Relaxed point defects in AgVO3 (Cm)

Each is one defect in a periodic cell, named by the atoms that it adds and removes. Nearby atoms may have rearranged, and its site needn't be the most stable one. Unless it was free, the lattice is the bulk crystal's, which may come from another functional.

As in place of one O atom (Ag16AsO47V16, charge -1), loosely relaxed in r2SCAN:
80
Lattice="-9.0528 -5.3292 0.0014 -7.0296 1.7764 -7.7507 2.0232 -7.1055 -7.7521" pbc="T T T"
V -10.925 -8.87 -14.79
O -12.586 -8.88 -14.57
O -6.351 -5.361 -13.33
V -8.002 -5.327 -13.107
Ag -13.953 -8.879 -12.695
O -10.426 -8.879 -12.731
O -8.343 -7.104 -12.652
Ag -4.848 -7.103 -12.651
V -10.801 -10.663 -12.254
V -10.784 -7.118 -12.174
O -3.405 -5.326 -11.954
O -12.441 -7.134 -11.93
O -7.997 -8.868 -11.084
O -8.048 -5.322 -11.031
O -10.05 -10.662 -10.774
O -10.104 -7.134 -10.643
V -7.773 -7.107 -10.56
O -6.06 -7.091 -10.605
O -10.115 -3.549 -10.606
O -6.095 -3.532 -10.629
V -7.801 -3.547 -10.535
Ag -13.761 -7.129 -9.859
Ag -4.764 -5.315 -9.899
Ag -4.754 -8.86 -9.789
O -8.07 -7.048 -8.896
O -8.063 -3.55 -8.857
O -3.658 -7.009 -8.684
O -12.709 -5.365 -8.735
O -3.704 -3.615 -8.698
Ag -1.725 -5.343 -8.559
Ag -10.454 -7.23 -8.453
As -8.234 -10.652 -8.43
Ag -10.535 -3.568 -8.429
Ag -7.008 -1.783 -7.754
Ag -6.899 -8.777 -7.651
Ag -7.012 -5.326 -7.749
Ag -6.905 1.673 -7.668
V -13.001 -5.353 -7.065
V -3.955 -7.093 -7.012
O -10.67 -5.395 -6.984
V -3.995 -3.56 -7.021
O -10.656 -1.744 -6.986
O -5.661 -0.024 -6.975
O -5.671 -7.081 -6.933
O -1.673 -7.126 -6.907
O -5.707 -3.555 -6.95
O -1.706 -3.525 -6.91
O -3.667 -8.847 -6.569
O -12.685 -3.579 -6.61
O -3.726 -1.793 -6.577
O -3.724 -5.319 -6.512
O -8.334 -5.399 -5.68
O -8.332 -1.726 -5.67
O -8.394 -8.845 -5.588
V -9.983 -5.361 -5.419
V -0.991 -3.556 -5.364
V -9.983 -1.757 -5.412
O -10.285 -3.562 -4.982
O -3.442 -0.014 -4.988
O -10.387 -7.112 -4.892
Ag -6.864 -7.114 -4.869
O -3.458 -7.101 -4.909
O -1.335 -5.329 -4.887
Ag -6.854 -3.552 -4.931
O -3.492 -3.546 -4.906
V -3.782 -5.329 -4.381
V -3.781 -1.763 -4.405
O -5.438 -1.737 -4.152
O -5.437 -5.345 -4.126
O -10.026 -5.352 -3.336
O -1.041 -3.558 -3.286
O -8.086 -7.137 -2.856
V -9.723 -3.559 -2.919
O -8.017 -3.56 -2.947
O -3.099 -1.736 -2.881
V -0.743 -1.782 -2.814
Ag -6.792 -5.331 -2.028
O -1.046 -1.838 -1.151
O -5.712 -3.528 -0.983
Ag -3.43 -1.675 -0.687

As in place of one O atom (Ag16AsO47V16, charge +1), loosely relaxed in r2SCAN:
80
Lattice="-9.0528 -5.3292 0.0014 -7.0296 1.7764 -7.7507 2.0232 -7.1055 -7.7521" pbc="T T T"
V -11.026 -8.876 -14.779
O -6.309 -5.296 -13.382
V -7.965 -8.852 -13.164
V -7.954 -5.31 -13.126
O -10.457 -8.871 -12.691
O -8.293 -7.087 -12.689
Ag -13.91 -8.864 -12.629
Ag -4.834 -7.107 -12.615
V -10.763 -10.64 -12.179
V -10.816 -7.097 -12.155
O -12.468 -7.118 -11.887
O -3.341 -5.321 -11.872
O -7.987 -8.845 -11.084
O -8.012 -5.318 -11.072
O -10.008 -10.625 -10.623
O -10.093 -7.082 -10.649
V -7.732 -7.082 -10.571
O -6.02 -7.087 -10.624
O -10.103 -3.56 -10.635
O -6.086 -3.524 -10.617
V -7.79 -3.528 -10.541
Ag -4.691 -8.842 -9.8
Ag -13.773 -7.097 -9.82
Ag -4.784 -5.28 -9.836
O -8.03 -7.054 -8.905
O -8.071 -3.542 -8.869
Ag -1.557 -6.09 -8.785
O -3.677 -7.027 -8.679
O -12.767 -5.3 -8.68
O -3.725 -3.548 -8.703
Ag -10.477 -7.206 -8.468
Ag -10.523 -3.593 -8.458
As -8.31 -10.679 -8.425
Ag -7.034 -5.283 -7.742
Ag -7.013 -1.788 -7.747
Ag -6.891 1.655 -7.675
Ag -6.991 -8.733 -7.633
O -5.712 -10.666 -6.955
V -4.002 -7.081 -6.982
O -10.693 -5.353 -6.986
V -13.03 -5.346 -7.01
V -3.996 -3.552 -7.036
O -1.626 -3.551 -6.968
O -10.705 -1.797 -6.962
O -5.704 -7.05 -6.946
O -1.673 -7.14 -6.934
O -5.698 -3.542 -6.927
O -5.692 -0.034 -6.885
O -3.763 -8.871 -6.558
O -3.703 -1.774 -6.55
O -3.716 -5.313 -6.532
O -12.785 -3.547 -6.527
O -8.346 -5.317 -5.684
O -8.341 -1.787 -5.678
O -8.356 -8.862 -5.611
V -9.996 -5.352 -5.431
V -0.965 -3.554 -5.416
O -10.344 -7.105 -4.923
Ag -6.875 -7.071 -4.888
O -3.501 -7.096 -4.95
O -1.303 -5.328 -4.914
O -10.358 -3.547 -4.937
Ag -6.875 -3.528 -4.859
O -3.435 -3.536 -4.919
O -3.419 0.015 -4.935
V -3.78 -5.307 -4.401
V -3.752 -1.768 -4.398
O -5.436 -5.284 -4.139
O -5.404 -1.767 -4.129
O -9.997 -5.345 -3.335
O -1.02 -3.545 -3.283
V -9.757 -3.543 -2.989
O -8.051 -7.126 -2.887
O -3.05 -1.707 -2.875
V -0.701 -1.781 -2.825
O -8.088 -3.539 -2.741
Ag -6.739 -5.33 -2.062
O -0.974 -1.769 -1.142
O -5.712 -3.533 -0.939
Ag -3.394 -1.975 -0.718

As in place of one O atom (Ag16AsO47V16, charge +3), loosely relaxed in r2SCAN:
80
Lattice="-9.0528 -5.3292 0.0014 -7.0296 1.7764 -7.7507 2.0232 -7.1055 -7.7521" pbc="T T T"
V -11.026 -8.814 -14.879
O -6.331 -5.282 -13.406
V -8.012 -8.888 -13.109
V -7.975 -5.303 -13.092
Ag -4.968 -7.097 -12.786
Ag -13.902 -8.834 -12.667
O -8.301 -7.105 -12.628
V -10.86 -10.657 -12.479
O -10.404 -8.958 -12.419
V -10.754 -7.086 -12.089
O -3.384 -5.421 -11.995
O -12.404 -7.099 -11.843
O -7.954 -8.879 -11.04
O -7.982 -5.301 -11.009
O -6.019 -7.079 -10.659
V -7.531 -10.551 -10.551
O -10.025 -7.067 -10.58
O -10.079 -3.577 -10.586
O -6.056 -3.465 -10.63
V -7.725 -7.057 -10.53
V -7.755 -3.529 -10.512
As -1.118 -6.615 -10.301
Ag -4.649 -8.789 -9.959
Ag -13.779 -7.098 -9.884
Ag -4.76 -5.346 -9.899
O -7.841 -10.442 -8.883
O -7.968 -7.097 -8.857
O -12.747 -5.403 -8.784
O -3.596 -3.7 -8.824
O -8.023 -3.552 -8.845
O -3.688 -7.121 -8.638
Ag -10.431 -7.288 -8.459
Ag -10.456 -3.443 -8.439
Ag -1.179 -5.254 -8.185
Ag 1.944 -7.057 -7.758
Ag -7.043 -1.801 -7.765
Ag -6.924 -8.792 -7.653
Ag -7.02 -5.365 -7.724
V -3.957 -3.645 -7.191
V -13.125 -5.376 -7.141
O -10.572 -5.363 -7.105
O -5.654 -3.627 -7.146
O -5.759 -0.017 -7.083
O -5.688 -10.645 -6.964
V -3.953 -7.11 -6.974
O -5.65 -7.088 -6.859
O -1.673 -7.125 -6.878
O -1.676 -3.496 -6.856
O -10.824 -1.834 -6.883
O -12.807 -3.548 -6.649
O -3.779 -1.849 -6.626
O -3.704 -8.922 -6.462
O -3.666 -5.3 -6.492
O -8.414 -1.808 -5.714
O -8.381 -8.777 -5.554
O -8.39 -5.355 -5.599
V -10.055 -5.323 -5.518
V -0.966 -3.488 -5.284
O -12.476 -5.377 -5.186
Ag -6.88 -3.672 -5.122
O -3.406 -7.104 -4.885
O -1.278 -5.281 -4.858
Ag -6.873 -7.097 -4.816
O -10.383 -7 -4.765
O -10.363 -3.606 -4.843
O -3.415 -3.486 -4.716
V -3.934 -1.809 -4.662
O -5.576 -1.842 -4.493
V -3.739 -5.348 -4.359
O -5.396 -5.343 -4.144
O -1.044 -3.491 -3.216
O -7.903 -3.636 -2.982
O -10.403 -5.169 -2.942
O -3.52 -1.199 -2.924
O -8.182 -6.905 -2.814
V -0.78 -1.754 -2.749
Ag -6.545 -5.326 -2.067
O -1.154 -1.803 -1.089
O -5.743 -3.396 -1.028
Ag -3.406 -1.882 -0.573

As in place of one O atom (Ag16AsO47V16, atomic moments summing to 0.8 μB), loosely relaxed in r2SCAN:
80
Lattice="-9.0528 -5.3292 0.0014 -7.0296 1.7764 -7.7507 2.0232 -7.1055 -7.7521" pbc="T T T"
V -10.982 -8.868 -14.775
O -6.328 -5.332 -13.354
V -7.948 -8.855 -13.147
V -7.977 -5.321 -13.11
Ag -13.935 -8.865 -12.669
O -10.457 -8.868 -12.716
O -8.311 -7.098 -12.651
Ag -4.841 -7.1 -12.63
V -10.791 -10.648 -12.222
V -10.808 -7.105 -12.161
O -12.464 -7.118 -11.907
O -3.382 -5.318 -11.915
O -7.984 -8.85 -11.073
O -8.031 -5.316 -11.047
O -10.031 -10.603 -10.712
O -10.106 -7.104 -10.643
V -7.746 -7.087 -10.557
O -6.035 -7.08 -10.605
O -10.109 -3.554 -10.618
O -6.092 -3.522 -10.628
V -7.796 -3.532 -10.538
Ag -4.772 -5.283 -9.861
Ag -4.717 -8.85 -9.797
Ag -13.771 -7.105 -9.838
O -8.05 -7.038 -8.894
O -8.066 -3.536 -8.862
Ag -1.6 -6.004 -8.786
O -3.687 -7.036 -8.677
O -12.734 -5.322 -8.706
O -3.721 -3.559 -8.713
Ag -10.466 -7.227 -8.459
As -8.294 -10.65 -8.42
Ag -10.523 -3.578 -8.438
Ag -7.022 -5.289 -7.742
Ag -7 -1.788 -7.744
Ag -6.915 1.654 -7.667
Ag -6.954 -8.722 -7.626
V -3.984 -7.082 -6.982
O -10.675 -5.367 -6.98
V -13.013 -5.348 -7.036
V -3.979 -3.557 -7.042
O -10.671 -1.775 -6.954
O -5.64 -10.656 -6.896
O -1.673 -7.176 -6.908
O -5.689 -7.048 -6.927
O -5.687 -3.552 -6.931
O -1.662 -3.538 -6.945
O -5.672 -0.03 -6.931
O -3.725 -8.855 -6.554
O -12.737 -3.558 -6.564
O -3.706 -1.781 -6.563
O -3.705 -5.313 -6.526
O -8.336 -5.347 -5.675
O -8.322 -1.758 -5.661
O -8.382 -8.85 -5.596
V -9.987 -5.351 -5.42
V -0.986 -3.552 -5.396
O -3.433 0.005 -4.96
O -10.362 -7.103 -4.907
Ag -6.876 -7.088 -4.874
O -3.484 -7.095 -4.929
O -1.322 -5.328 -4.902
O -10.317 -3.55 -4.947
Ag -6.863 -3.542 -4.884
O -3.452 -3.536 -4.908
V -3.775 -5.311 -4.391
V -3.766 -1.763 -4.405
O -5.431 -5.306 -4.136
O -5.421 -1.754 -4.146
O -10.014 -5.347 -3.327
O -1.035 -3.548 -3.284
V -9.739 -3.549 -2.95
O -8.066 -7.128 -2.87
O -3.078 -1.705 -2.878
O -8.052 -3.548 -2.823
V -0.72 -1.78 -2.819
Ag -6.747 -5.326 -2.044
O -1.008 -1.809 -1.146
O -5.692 -3.519 -0.952
Ag -3.419 -1.901 -0.704

As in place of one O atom (Ag16AsO47V16, charge +2, atomic moments summing to 0.9 μB), loosely relaxed in r2SCAN:
80
Lattice="-9.0528 -5.3292 0.0014 -7.0296 1.7764 -7.7507 2.0232 -7.1055 -7.7521" pbc="T T T"
V -11.025 -8.843 -14.808
O -6.323 -5.284 -13.392
V -8.025 -8.894 -13.115
V -7.977 -5.305 -13.103
Ag -4.953 -7.08 -12.754
Ag -13.906 -8.857 -12.628
O -10.395 -8.918 -12.575
O -8.288 -7.105 -12.642
V -10.822 -10.704 -12.427
V -10.747 -7.103 -12.133
O -12.398 -7.111 -11.875
O -3.339 -5.397 -11.891
O -7.989 -8.882 -11.03
O -7.992 -5.297 -11.01
O -10.02 -7.077 -10.617
O -6.038 -7.085 -10.644
O -10.074 -3.553 -10.622
O -6.081 -3.453 -10.616
V -7.54 -10.541 -10.524
V -7.741 -7.056 -10.527
V -7.786 -3.523 -10.515
As -1.099 -6.639 -10.273
Ag -4.645 -8.819 -9.911
Ag -13.777 -7.101 -9.894
Ag -4.757 -5.326 -9.877
O -7.84 -10.421 -8.852
O -7.991 -7.087 -8.856
O -12.764 -5.398 -8.799
O -3.603 -3.656 -8.77
O -8.05 -3.544 -8.847
O -8.168 -0.048 -8.816
O -3.694 -7.121 -8.671
Ag -10.488 -7.302 -8.514
Ag -10.504 -3.459 -8.479
Ag -1.187 -5.236 -8.205
Ag 1.939 -7.054 -7.747
Ag -7.016 -5.358 -7.74
Ag -7.056 -1.804 -7.733
Ag -6.928 -8.788 -7.627
V -13.127 -5.364 -7.147
O -10.576 -5.368 -7.12
O -5.671 -3.626 -7.105
V -3.972 -3.627 -7.127
O -5.763 0.003 -7.071
V -3.955 -7.112 -7
O -5.689 -10.659 -6.903
O -5.655 -7.088 -6.878
O -1.648 -7.129 -6.898
O -1.623 -3.489 -6.886
O -10.764 -1.838 -6.916
O -12.769 -3.566 -6.655
O -3.778 -1.824 -6.655
O -3.692 -8.897 -6.504
O -3.658 -5.328 -6.534
O -8.413 -1.827 -5.666
O -8.367 -5.335 -5.638
O -8.373 -8.776 -5.529
V -10.033 -5.323 -5.543
V -0.968 -3.482 -5.297
O -3.452 -0.052 -5.169
Ag -6.883 -3.64 -5.082
O -3.397 -7.102 -4.908
O -1.274 -5.281 -4.88
O -3.423 -3.525 -4.877
Ag -6.869 -7.097 -4.808
O -10.365 -6.983 -4.79
O -10.379 -3.624 -4.845
V -3.945 -1.777 -4.651
V -3.734 -5.326 -4.401
O -5.589 -1.812 -4.406
O -5.393 -5.339 -4.173
O -1.075 -3.486 -3.225
O -7.909 -3.617 -2.954
O -10.374 -5.159 -2.896
O -3.386 -1.287 -2.907
O -8.213 -6.905 -2.826
V -0.814 -1.755 -2.733
Ag -6.553 -5.327 -2.088
O -5.746 -3.452 -0.968
Ag -3.443 -1.893 -0.59
